Relaxed structures from a DFT study of Au on Rh's site at the 1/2⟨110⟩ edge dislocation in Rh (Fm-3m)

They can include metastable forms and reference structures, such as a clean host or a free molecule. Learned potentials proposed many of the starting structures, and made any amorphous part.

The defect in the dipole's cell (AuRh743), relaxed in PBEsol with the first 502 atoms held:
744
Lattice="41.6992 0 0 0.0692 26.1953 2.3156 0 0 9.2623" pbc="T T T"
Rh 16.78 1.034 0.742
Rh 36.153 1.019 0.745
Rh 14 1.176 0.719
Rh 11.214 1.309 0.691
Rh 22.491 7.32 0.716
Rh 25.157 7.276 0.715
Rh 27.825 7.275 0.715
Rh 30.493 7.317 0.715
Rh 19.832 7.403 0.717
Rh 33.156 7.396 0.716
Rh 17.188 7.516 0.725
Rh 35.806 7.503 0.72
Rh 38.43 7.634 0.739
Rh 25.084 0.738 0.801
Rh 27.861 0.737 0.801
Rh 22.314 0.795 0.788
Rh 30.628 0.792 0.788
Rh 19.55 0.901 0.766
Rh 33.389 0.894 0.767
Rh 14.578 7.658 0.751
Rh 12.017 7.824 0.811
Rh 41.007 7.792 0.788
Rh 1.848 7.905 0.868
Rh 4.384 7.889 0.949
Rh 9.481 7.899 0.9
Rh 6.939 7.875 0.963
Rh 7.033 3.547 1.344
Rh 12.718 3.399 1.441
Rh 1.308 3.503 1.411
Rh 9.903 3.521 1.391
Rh 4.162 3.551 1.354
Rh 23.942 16.073 1.432
Rh 26.51 16.068 1.42
Rh 29.078 16.066 1.433
Rh 23.738 2.932 1.529
Rh 26.478 2.904 1.532
Rh 29.216 2.93 1.529
Rh 20.998 3.008 1.517
Rh 31.953 3.004 1.519
Rh 18.252 3.119 1.499
Rh 34.696 3.109 1.502
Rh 37.447 3.234 1.481
Rh 15.493 3.253 1.474
Rh 40.213 3.371 1.452
Rh 21.224 9.548 1.485
Rh 23.859 9.484 1.477
Rh 26.498 9.463 1.474
Rh 29.138 9.481 1.477
Rh 31.776 9.541 1.483
Rh 18.597 9.649 1.496
Rh 34.407 9.638 1.492
Rh 15.987 9.783 1.515
Rh 37.022 9.764 1.509
Rh 13.395 9.936 1.548
Rh 21.361 16.123 1.467
Rh 31.661 16.115 1.47
Rh 34.248 16.243 1.51
Rh 18.775 16.253 1.508
Rh 16.181 16.405 1.539
Rh 10.809 10.058 1.59
Rh 13.569 16.535 1.557
Rh 5.607 5.671 1.94
Rh 2.731 5.662 2.002
Rh 8.459 5.662 1.965
Rh 11.401 5.601 2.108
Rh 25.235 18.293 2.093
Rh 27.79 18.286 2.097
Rh 16.992 5.339 2.244
Rh 35.967 5.327 2.25
Rh 14.24 5.472 2.208
Rh 38.702 5.452 2.223
Rh 41.498 5.583 2.156
Rh 22.575 11.704 2.241
Rh 25.194 11.664 2.229
Rh 27.812 11.662 2.229
Rh 30.432 11.698 2.241
Rh 22.695 18.273 2.163
Rh 30.329 18.262 2.172
Rh 20.159 18.365 2.249
Rh 22.426 5.138 2.272
Rh 25.132 5.09 2.277
Rh 27.836 5.09 2.277
Rh 30.541 5.136 2.273
Rh 19.714 5.225 2.262
Rh 33.25 5.219 2.264
Rh 19.958 11.789 2.258
Rh 33.052 11.78 2.257
Rh 17.351 11.916 2.278
Rh 35.662 11.901 2.276
Rh 14.754 12.065 2.305
Rh 12.157 12.201 2.336
Rh 32.866 18.359 2.256
Rh 17.592 18.531 2.305
Rh 14.976 18.669 2.328
Rh 18.145 25.012 2.33
Rh 34.92 25 2.33
Rh 15.367 25.154 2.306
Rh 12.598 25.284 2.283
Rh 23.721 24.787 2.385
Rh 26.539 24.764 2.396
Rh 29.353 24.784 2.384
Rh 20.931 24.876 2.357
Rh 32.139 24.871 2.355
Rh 15.391 1.105 3.046
Rh 37.538 1.086 3.05
Rh 12.607 1.247 3.021
Rh 9.82 1.358 2.991
Rh 23.824 7.293 3.031
Rh 26.491 7.27 3.03
Rh 29.16 7.291 3.031
Rh 21.16 7.357 3.032
Rh 31.826 7.352 3.031
Rh 34.484 7.447 3.033
Rh 18.507 7.456 3.035
Rh 15.878 7.583 3.05
Rh 37.122 7.566 3.042
Rh 21.312 13.932 3.018
Rh 23.912 13.874 2.99
Rh 26.507 13.86 2.98
Rh 29.102 13.869 2.991
Rh 31.704 13.924 3.019
Rh 34.305 14.039 3.05
Rh 26.473 0.73 3.118
Rh 20.932 0.843 3.093
Rh 23.698 0.76 3.112
Rh 29.246 0.758 3.112
Rh 32.009 0.839 3.093
Rh 18.166 0.966 3.069
Rh 34.77 0.955 3.071
Rh 13.291 7.742 3.093
Rh 39.725 7.71 3.074
Rh 0.58 7.864 3.14
Rh 18.713 14.05 3.051
Rh 16.117 14.2 3.079
Rh 13.514 14.338 3.102
Rh 16.527 20.783 3.133
Rh 13.798 20.905 3.111
Rh 3.115 7.908 3.229
Rh 10.748 7.88 3.169
Rh 19.302 20.645 3.183
Rh 33.753 20.635 3.176
Rh 5.66 7.875 3.282
Rh 8.213 7.888 3.255
Rh 22.202 20.537 3.324
Rh 30.872 20.53 3.307
Rh 25.11 20.503 3.421
Rh 27.954 20.499 3.417
Rh 2.727 3.541 3.696
Rh 5.598 3.55 3.658
Rh 8.47 3.543 3.677
Rh 11.318 3.47 3.736
Rh 25.227 16.07 3.738
Rh 27.792 16.065 3.739
Rh 25.108 2.911 3.847
Rh 27.847 2.91 3.847
Rh 22.369 2.965 3.84
Rh 30.584 2.962 3.841
Rh 19.627 3.06 3.824
Rh 33.324 3.054 3.827
Rh 16.875 3.184 3.803
Rh 36.07 3.17 3.808
Rh 14.108 3.325 3.774
Rh 38.828 3.302 3.783
Rh 41.604 3.441 3.75
Rh 22.541 9.511 3.796
Rh 25.179 9.468 3.791
Rh 27.818 9.467 3.79
Rh 30.457 9.506 3.795
Rh 19.909 9.594 3.805
Rh 33.093 9.586 3.803
Rh 17.29 9.713 3.82
Rh 35.717 9.698 3.815
Rh 38.323 9.835 3.837
Rh 14.689 9.859 3.846
Rh 22.653 16.088 3.763
Rh 30.368 16.08 3.765
Rh 20.069 16.18 3.804
Rh 32.954 16.171 3.806
Rh 17.48 16.331 3.841
Rh 12.102 10.006 3.884
Rh 9.517 10.087 3.924
Rh 14.877 16.474 3.865
Rh 20.824 22.717 3.941
Rh 32.239 22.713 3.938
Rh 18.038 22.864 3.904
Rh 15.274 23.003 3.876
Rh 23.664 22.631 3.999
Rh 26.537 22.621 4.026
Rh 29.408 22.625 3.994
Rh 9.921 5.642 4.338
Rh 4.181 5.672 4.271
Rh 7.027 5.668 4.258
Rh 1.252 5.631 4.398
Rh 23.962 18.278 4.437
Rh 26.513 18.297 4.4
Rh 29.061 18.266 4.444
Rh 15.623 5.404 4.545
Rh 12.839 5.542 4.488
Rh 40.089 5.519 4.515
Rh 26.503 11.659 4.543
Rh 21.428 18.301 4.524
Rh 31.596 18.293 4.532
Rh 23.779 5.109 4.591
Rh 26.484 5.084 4.593
Rh 29.188 5.107 4.591
Rh 21.071 5.178 4.583
Rh 31.895 5.173 4.585
Rh 18.355 5.279 4.57
Rh 34.607 5.27 4.573
Rh 37.33 5.388 4.554
Rh 21.266 11.741 4.565
Rh 23.885 11.679 4.55
Rh 29.122 11.675 4.55
Rh 31.743 11.733 4.564
Rh 18.653 11.848 4.583
Rh 34.359 11.836 4.581
Rh 16.052 11.989 4.606
Rh 13.456 12.138 4.636
Rh 18.882 18.449 4.597
Rh 16.289 18.604 4.635
Rh 16.755 25.083 4.633
Rh 13.981 25.221 4.61
Rh 22.324 24.823 4.688
Rh 25.126 24.769 4.709
Rh 27.951 24.767 4.708
Rh 30.748 24.82 4.686
Rh 19.538 24.941 4.658
Rh 33.53 24.933 4.658
Rh 11.214 1.309 5.322
Rh 22.491 7.32 5.347
Rh 25.157 7.276 5.346
Rh 27.825 7.275 5.346
Rh 30.493 7.317 5.347
Rh 19.832 7.403 5.348
Rh 33.156 7.396 5.347
Rh 22.613 13.896 5.318
Rh 25.21 13.864 5.298
Rh 27.803 13.86 5.298
Rh 30.403 13.889 5.319
Rh 20.012 13.984 5.35
Rh 25.084 0.738 5.432
Rh 27.861 0.737 5.432
Rh 22.314 0.795 5.419
Rh 30.628 0.792 5.419
Rh 19.55 0.901 5.397
Rh 33.389 0.894 5.398
Rh 16.78 1.034 5.373
Rh 36.153 1.019 5.376
Rh 14 1.176 5.35
Rh 17.188 7.516 5.356
Rh 35.806 7.503 5.351
Rh 38.43 7.634 5.37
Rh 14.578 7.658 5.382
Rh 12.017 7.824 5.443
Rh 41.007 7.792 5.419
Rh 33.005 13.975 5.351
Rh 17.415 14.124 5.381
Rh 14.817 14.272 5.407
Rh 15.16 20.847 5.436
Rh 1.848 7.905 5.5
Rh 9.481 7.899 5.531
Rh 32.336 20.574 5.542
Rh 17.906 20.715 5.468
Rh 4.384 7.889 5.58
Rh 6.939 7.875 5.594
Rh 20.728 20.582 5.555
Rh 23.672 20.511 5.707
Rh 26.531 20.5 5.743
Rh 29.397 20.505 5.696
Rh 1.308 3.503 6.042
Rh 7.033 3.547 5.975
Rh 9.903 3.521 6.022
Rh 4.162 3.551 5.985
Rh 20.998 3.008 6.148
Rh 18.252 3.119 6.13
Rh 34.696 3.109 6.133
Rh 37.447 3.234 6.112
Rh 15.493 3.252 6.105
Rh 12.718 3.399 6.072
Rh 40.213 3.371 6.083
Rh 21.224 9.548 6.116
Rh 23.859 9.484 6.108
Rh 26.498 9.463 6.105
Rh 29.138 9.481 6.108
Rh 31.776 9.541 6.114
Rh 18.597 9.649 6.127
Rh 34.407 9.638 6.123
Rh 15.987 9.783 6.147
Rh 37.022 9.764 6.14
Rh 21.361 16.123 6.098
Rh 23.942 16.073 6.063
Rh 26.51 16.068 6.051
Rh 29.078 16.066 6.064
Rh 31.661 16.115 6.101
Rh 34.248 16.243 6.141
Rh 18.775 16.253 6.139
Rh 23.738 2.932 6.16
Rh 26.478 2.904 6.163
Rh 29.216 2.93 6.161
Rh 31.953 3.004 6.15
Rh 13.395 9.936 6.179
Rh 10.809 10.058 6.221
Rh 16.181 16.405 6.17
Rh 13.569 16.535 6.188
Rh 19.427 22.79 6.237
Rh 33.633 22.782 6.235
Rh 16.654 22.935 6.205
Rh 13.897 23.066 6.181
Rh 25.101 22.624 6.336
Rh 27.972 22.62 6.333
Rh 22.235 22.659 6.284
Rh 30.832 22.655 6.279
Rh 2.731 5.662 6.633
Rh 5.607 5.671 6.571
Rh 8.459 5.662 6.597
Rh 11.401 5.601 6.739
Rh 25.235 18.293 6.724
Rh 27.79 18.286 6.728
Rh 14.24 5.472 6.839
Rh 41.498 5.583 6.787
Rh 22.695 18.273 6.794
Rh 30.329 18.262 6.803
Rh 22.426 5.138 6.903
Rh 25.132 5.09 6.908
Rh 27.836 5.09 6.908
Rh 30.541 5.136 6.904
Rh 19.714 5.225 6.893
Rh 33.25 5.219 6.895
Rh 16.992 5.339 6.875
Rh 35.967 5.327 6.881
Rh 38.702 5.452 6.854
Rh 22.575 11.704 6.872
Rh 25.194 11.664 6.86
Rh 27.812 11.662 6.861
Rh 30.432 11.698 6.872
Rh 19.958 11.789 6.889
Rh 33.052 11.78 6.888
Rh 17.351 11.916 6.909
Rh 35.662 11.901 6.907
Rh 14.754 12.065 6.936
Rh 20.159 18.365 6.88
Rh 32.866 18.359 6.887
Rh 17.592 18.531 6.936
Rh 15.367 25.154 6.937
Rh 12.598 25.284 6.914
Rh 12.157 12.201 6.967
Rh 14.976 18.669 6.959
Rh 23.721 24.787 7.016
Rh 26.539 24.764 7.027
Rh 29.353 24.784 7.015
Rh 20.931 24.876 6.988
Rh 32.139 24.871 6.986
Rh 18.145 25.012 6.961
Rh 34.92 25 6.961
Rh 9.82 1.358 7.622
Rh 21.312 13.932 7.649
Rh 23.912 13.874 7.621
Rh 26.507 13.86 7.611
Rh 29.102 13.869 7.622
Rh 31.704 13.924 7.65
Rh 26.473 0.73 7.749
Rh 20.932 0.843 7.724
Rh 23.698 0.76 7.743
Rh 29.246 0.758 7.742
Rh 32.009 0.839 7.724
Rh 18.166 0.966 7.7
Rh 34.77 0.955 7.702
Rh 15.391 1.105 7.677
Rh 37.538 1.086 7.681
Rh 12.607 1.247 7.652
Rh 23.824 7.293 7.662
Rh 26.491 7.27 7.661
Rh 29.16 7.291 7.662
Rh 21.16 7.357 7.663
Rh 31.826 7.352 7.662
Rh 34.484 7.447 7.663
Rh 18.507 7.456 7.666
Rh 15.878 7.583 7.681
Rh 37.122 7.566 7.673
Rh 13.291 7.742 7.723
Rh 39.725 7.71 7.705
Rh 34.305 14.039 7.682
Rh 18.713 14.05 7.682
Rh 16.117 14.2 7.711
Rh 13.514 14.338 7.733
Rh 13.798 20.905 7.742
Rh 0.58 7.864 7.771
Rh 10.748 7.88 7.8
Rh 19.302 20.645 7.814
Rh 33.753 20.635 7.808
Rh 16.527 20.783 7.764
Rh 3.115 7.909 7.86
Rh 5.66 7.875 7.913
Rh 8.213 7.888 7.885
Rh 30.872 20.53 7.938
Rh 22.202 20.537 7.955
Rh 27.955 20.499 8.048
Rh 25.11 20.503 8.052
Rh 2.727 3.541 8.327
Rh 5.598 3.55 8.288
Rh 8.47 3.543 8.308
Rh 16.874 3.183 8.434
Rh 36.07 3.17 8.439
Rh 14.108 3.325 8.405
Rh 38.828 3.302 8.414
Rh 41.604 3.441 8.381
Rh 11.318 3.469 8.366
Rh 22.541 9.511 8.427
Rh 25.179 9.468 8.421
Rh 27.818 9.467 8.421
Rh 30.457 9.506 8.426
Rh 19.909 9.594 8.436
Rh 33.093 9.586 8.434
Rh 35.717 9.698 8.446
Rh 22.653 16.088 8.394
Rh 25.227 16.07 8.369
Rh 27.792 16.065 8.37
Rh 30.368 16.08 8.396
Rh 20.069 16.18 8.434
Rh 32.954 16.171 8.437
Rh 25.108 2.911 8.478
Rh 27.847 2.91 8.478
Rh 22.369 2.965 8.471
Rh 30.584 2.962 8.472
Rh 19.627 3.06 8.455
Rh 33.324 3.054 8.457
Rh 17.29 9.713 8.451
Rh 38.323 9.835 8.468
Rh 14.689 9.859 8.477
Rh 12.102 10.006 8.515
Rh 17.48 16.331 8.471
Rh 14.877 16.474 8.496
Rh 18.038 22.864 8.535
Rh 15.274 23.003 8.507
Rh 9.517 10.087 8.555
Rh 23.664 22.631 8.631
Rh 29.408 22.625 8.625
Rh 20.824 22.717 8.572
Rh 32.239 22.713 8.569
Rh 26.537 22.621 8.657
Rh 4.181 5.672 8.902
Rh 7.027 5.668 8.889
Rh 1.251 5.631 9.029
Rh 9.921 5.642 8.969
Rh 26.513 18.297 9.031
Rh 12.839 5.542 9.119
Rh 40.089 5.519 9.145
Rh 23.962 18.278 9.068
Rh 29.061 18.266 9.075
Rh 23.779 5.109 9.221
Rh 26.484 5.084 9.224
Rh 29.188 5.107 9.222
Rh 21.071 5.178 9.214
Rh 31.895 5.173 9.216
Rh 18.355 5.279 9.201
Rh 34.607 5.27 9.204
Rh 15.623 5.404 9.176
Rh 37.33 5.388 9.185
Rh 21.266 11.741 9.196
Rh 23.885 11.679 9.181
Rh 26.503 11.659 9.174
Rh 29.122 11.675 9.181
Rh 31.743 11.733 9.195
Rh 18.653 11.848 9.214
Rh 34.359 11.836 9.212
Rh 16.052 11.989 9.237
Rh 21.428 18.301 9.155
Rh 31.596 18.293 9.163
Rh 18.882 18.449 9.228
Rh 13.981 25.221 9.241
Rh 13.456 12.138 9.266
Rh 16.289 18.604 9.266
Rh 22.324 24.823 9.319
Rh 25.126 24.769 9.34
Rh 27.95 24.767 9.339
Rh 30.748 24.82 9.317
Rh 19.538 24.941 9.289
Rh 33.53 24.933 9.288
Rh 16.755 25.083 9.264
Rh 22.613 13.896 9.949
Rh 25.21 13.864 9.928
Rh 27.803 13.861 9.929
Rh 30.403 13.889 9.95
Rh 20.012 13.984 9.981
Rh 33.005 13.975 9.982
Rh 17.415 14.124 10.012
Rh 14.817 14.272 10.038
Rh 17.906 20.715 10.099
Rh 15.16 20.847 10.066
Rh 20.728 20.582 10.186
Rh 32.336 20.574 10.173
Rh 23.673 20.511 10.338
Rh 29.397 20.505 10.327
Rh 26.531 20.5 10.374
Rh 16.654 22.935 10.836
Rh 13.897 23.066 10.812
Rh 22.235 22.659 10.915
Rh 30.833 22.655 10.91
Rh 19.427 22.79 10.867
Rh 33.633 22.782 10.866
Rh 25.101 22.624 10.966
Rh 27.972 22.619 10.964
Rh 38.924 1.154 0.724
Rh 0.005 1.286 0.699
Rh 2.791 1.381 0.67
Rh 5.601 1.408 0.655
Rh 8.423 1.39 0.664
Rh 39.619 9.908 1.537
Rh 36.842 16.389 1.539
Rh 0.508 10.043 1.577
Rh 3.093 10.101 1.616
Rh 5.664 10.102 1.632
Rh 8.23 10.097 1.623
Rh 39.453 16.516 1.557
Rh 0.382 16.615 1.566
Rh 10.943 16.632 1.567
Rh 3.026 16.685 1.579
Rh 5.671 16.704 1.577
Rh 8.308 16.69 1.574
Rh 4.287 25.434 2.249
Rh 7.064 25.437 2.249
Rh 38.263 12.042 2.299
Rh 40.862 12.182 2.329
Rh 35.436 18.519 2.309
Rh 38.052 18.652 2.328
Rh 1.646 18.846 2.303
Rh 12.332 18.78 2.334
Rh 40.698 18.762 2.33
Rh 4.356 18.895 2.303
Rh 7.009 18.897 2.331
Rh 9.674 18.858 2.334
Rh 37.692 25.136 2.308
Rh 40.457 25.263 2.287
Rh 1.518 25.372 2.264
Rh 9.835 25.386 2.26
Rh 1.765 12.269 2.359
Rh 4.366 12.303 2.383
Rh 6.959 12.309 2.387
Rh 9.556 12.279 2.368
Rh 40.313 1.222 3.028
Rh 1.397 1.341 3
Rh 4.192 1.403 2.976
Rh 7.016 1.405 2.973
Rh 36.903 14.182 3.077
Rh 39.504 14.317 3.098
Rh 0.42 14.422 3.115
Rh 10.901 14.44 3.119
Rh 3.044 14.481 3.131
Rh 5.666 14.507 3.139
Rh 8.284 14.494 3.134
Rh 36.518 20.768 3.131
Rh 39.242 20.888 3.111
Rh 0.261 20.987 3.1
Rh 11.086 21.004 3.097
Rh 2.968 21.095 3.065
Rh 5.672 21.087 3.09
Rh 8.38 21.069 3.091
Rh 35.543 16.318 3.842
Rh 1.564 23.208 3.842
Rh 9.784 23.216 3.84
Rh 4.307 23.266 3.834
Rh 7.046 23.265 3.834
Rh 40.914 9.982 3.872
Rh 1.802 10.082 3.913
Rh 4.38 10.104 3.943
Rh 6.946 10.1 3.946
Rh 38.144 16.455 3.865
Rh 1.688 16.621 3.877
Rh 12.258 16.589 3.878
Rh 40.763 16.57 3.877
Rh 4.363 16.666 3.883
Rh 6.992 16.702 3.891
Rh 9.627 16.666 3.887
Rh 35.018 22.852 3.903
Rh 37.777 22.986 3.877
Rh 12.525 23.124 3.856
Rh 40.523 23.106 3.856
Rh 36.963 11.97 4.602
Rh 39.561 12.114 4.63
Rh 34.143 18.442 4.602
Rh 36.742 18.589 4.638
Rh 13.658 18.728 4.648
Rh 39.369 18.711 4.649
Rh 36.307 25.069 4.634
Rh 39.075 25.201 4.613
Rh 0.137 25.323 4.591
Rh 11.217 25.341 4.586
Rh 2.901 25.41 4.572
Rh 5.676 25.444 4.564
Rh 8.451 25.419 4.568
Rh 0.462 12.231 4.66
Rh 10.856 12.248 4.668
Rh 3.066 12.293 4.69
Rh 5.664 12.307 4.704
Rh 8.257 12.298 4.696
Rh 0.291 18.806 4.651
Rh 11.001 18.823 4.65
Au 3.001 18.879 4.652
Rh 5.712 18.902 4.652
Rh 8.344 18.883 4.651
Rh 0.005 1.286 5.331
Rh 2.791 1.382 5.3
Rh 5.602 1.408 5.287
Rh 8.424 1.391 5.295
Rh 38.923 1.155 5.356
Rh 35.604 14.11 5.38
Rh 38.203 14.252 5.405
Rh 12.209 14.394 5.426
Rh 40.811 14.376 5.424
Rh 1.732 14.456 5.441
Rh 9.591 14.473 5.443
Rh 37.88 20.83 5.435
Rh 40.595 20.943 5.421
Rh 9.734 21.042 5.409
Rh 12.442 20.958 5.419
Rh 1.589 21.061 5.421
Rh 4.345 21.115 5.415
Rh 7.032 21.087 5.406
Rh 4.356 14.497 5.454
Rh 6.974 14.507 5.455
Rh 35.144 20.702 5.464
Rh 39.62 9.909 6.169
Rh 0.508 10.043 6.209
Rh 3.093 10.101 6.247
Rh 36.843 16.389 6.171
Rh 39.455 16.517 6.189
Rh 0.388 16.62 6.197
Rh 3.025 16.648 6.229
Rh 10.942 16.632 6.199
Rh 5.665 16.709 6.206
Rh 8.307 16.69 6.206
Rh 36.399 22.921 6.205
Rh 39.148 23.049 6.183
Rh 0.193 23.161 6.166
Rh 2.935 23.242 6.153
Rh 8.418 23.248 6.153
Rh 11.154 23.175 6.163
Rh 5.678 23.273 6.151
Rh 5.663 10.102 6.264
Rh 8.23 10.098 6.254
Rh 38.263 12.042 6.931
Rh 35.436 18.519 6.939
Rh 37.692 25.137 6.94
Rh 40.459 25.262 6.917
Rh 1.519 25.372 6.897
Rh 4.286 25.434 6.882
Rh 7.062 25.436 6.88
Rh 9.835 25.387 6.892
Rh 40.861 12.18 6.96
Rh 1.764 12.27 6.992
Rh 4.366 12.305 7.016
Rh 6.96 12.307 7.018
Rh 9.556 12.28 7
Rh 38.052 18.652 6.962
Rh 1.646 18.844 7
Rh 12.332 18.779 6.965
Rh 40.697 18.764 6.971
Rh 4.356 18.893 7.001
Rh 7.009 18.899 6.973
Rh 9.674 18.858 6.968
Rh 1.398 1.341 7.63
Rh 4.191 1.402 7.606
Rh 7.015 1.404 7.603
Rh 40.314 1.222 7.659
Rh 36.903 14.182 7.708
Rh 39.506 14.318 7.73
Rh 0.421 14.425 7.748
Rh 39.24 20.888 7.742
Rh 0.252 20.991 7.731
Rh 11.086 21.004 7.729
Rh 2.968 21.058 7.716
Rh 5.68 21.092 7.721
Rh 8.381 21.07 7.722
Rh 10.901 14.439 7.75
Rh 3.044 14.486 7.766
Rh 5.665 14.51 7.771
Rh 8.282 14.495 7.766
Rh 36.518 20.768 7.763
Rh 40.914 9.982 8.504
Rh 1.802 10.083 8.545
Rh 35.544 16.317 8.473
Rh 38.147 16.456 8.496
Rh 12.257 16.588 8.509
Rh 40.767 16.57 8.509
Rh 1.704 16.652 8.523
Rh 4.347 16.697 8.528
Rh 6.988 16.702 8.522
Rh 9.625 16.666 8.518
Rh 35.018 22.852 8.534
Rh 37.776 22.987 8.509
Rh 12.525 23.124 8.487
Rh 40.522 23.107 8.491
Rh 1.566 23.203 8.472
Rh 9.785 23.217 8.473
Rh 4.306 23.261 8.464
Rh 7.047 23.266 8.468
Rh 4.38 10.105 8.575
Rh 6.945 10.1 8.578
Rh 36.963 11.97 9.234
Rh 34.145 18.441 9.233
Rh 39.075 25.202 9.244
Rh 0.138 25.322 9.223
Rh 11.217 25.341 9.218
Rh 2.901 25.405 9.204
Rh 5.675 25.443 9.195
Rh 8.451 25.419 9.2
Rh 39.561 12.113 9.26
Rh 0.462 12.233 9.291
Rh 10.857 12.248 9.299
Rh 3.066 12.299 9.319
Rh 5.663 12.309 9.334
Rh 8.257 12.298 9.327
Rh 36.74 18.589 9.269
Rh 13.656 18.728 9.279
Rh 39.372 18.711 9.28
Rh 0.329 18.809 9.282
Rh 11.003 18.823 9.282
Rh 3 18.875 9.282
Rh 5.675 18.901 9.283
Rh 8.343 18.883 9.282
Rh 36.307 25.069 9.266
Rh 35.604 14.11 10.011
Rh 38.203 14.252 10.035
Rh 1.612 21.031 10.035
Rh 9.732 21.042 10.041
Rh 12.441 20.958 10.05
Rh 4.322 21.083 10.03
Rh 7.029 21.086 10.037
Rh 12.209 14.394 10.057
Rh 40.811 14.376 10.053
Rh 1.732 14.461 10.073
Rh 4.355 14.503 10.085
Rh 6.974 14.506 10.084
Rh 9.592 14.473 10.074
Rh 35.144 20.702 10.095
Rh 37.883 20.83 10.066
Rh 40.598 20.942 10.052
Rh 36.399 22.921 10.836
Rh 39.151 23.048 10.813
Rh 0.195 23.158 10.795
Rh 2.935 23.239 10.781
Rh 8.415 23.247 10.783
Rh 11.154 23.175 10.794
Rh 5.676 23.27 10.78
